Relaxed structures from a DFT study of gaseous GaMe3(PH3); name: trimethyl(phosphine)gallium

They can include metastable forms and fragments. An ion may have rearranged or come apart. Learned potentials proposed many of the starting structures.

The neutral form of GaMe3(PH3) (3 C, 1 Ga, 12 H and 1 P atoms, singlet), relaxed in ωB97X-D3(BJ):
17
pbc="F F F"
Ga -0.018 -0.404 0.323
C 1.291 -1.556 -0.634
H 1.411 -2.51 -0.092
H 0.961 -1.806 -1.656
H 2.289 -1.093 -0.698
C -1.956 -0.804 0.122
H -2.593 0.038 0.439
H -2.224 -1.667 0.754
H -2.225 -1.067 -0.914
C 0.585 0.56 1.955
H 1.596 0.983 1.843
H -0.1 1.375 2.238
H 0.622 -0.14 2.807
P 0.072 1.617 -1.298
H -0.284 1.44 -2.652
H -0.725 2.751 -1.033
H 1.298 2.284 -1.505

The cation of GaMe3(PH3) (3 C, 1 Ga, 12 H and 1 P atoms, charge +1, doublet), relaxed in ωB97X-D3(BJ):
17
pbc="F F F"
Ga 0.424 -0.186 0.273
C 1.207 -1.643 -0.746
H 1.156 -2.582 -0.175
H 0.705 -1.79 -1.713
H 2.269 -1.42 -0.939
C -1.879 -0.872 0.177
H -2.355 0.046 0.537
H -1.763 -1.697 0.888
H -1.949 -1.122 -0.886
C 0.414 0.632 2.035
H 1.372 1.151 2.199
H -0.398 1.364 2.147
H 0.307 -0.137 2.814
P 0.154 1.705 -1.35
H -0.273 1.388 -2.651
H -0.729 2.742 -0.999
H 1.337 2.421 -1.61

The anion of GaMe3(PH3) (3 C, 1 Ga, 12 H and 1 P atoms, charge -1, doublet), relaxed in ωB97X-D3(BJ):
17
pbc="F F F"
Ga 0.029 -0.174 -0.191
C 0.264 1.363 -1.494
H 0.435 0.988 -2.522
H 1.127 1.996 -1.222
H -0.631 2.01 -1.52
C 1.699 -1.304 -0.03
H 2.575 -0.697 0.266
H 1.573 -2.099 0.727
H 1.944 -1.793 -0.991
C -1.622 -1.274 -0.59
H -1.545 -1.761 -1.581
H -1.767 -2.069 0.163
H -2.535 -0.651 -0.598
P -0.348 0.776 2.126
H 0.75 1.671 2.064
H -1.349 1.694 1.716
H -0.599 1.322 3.679
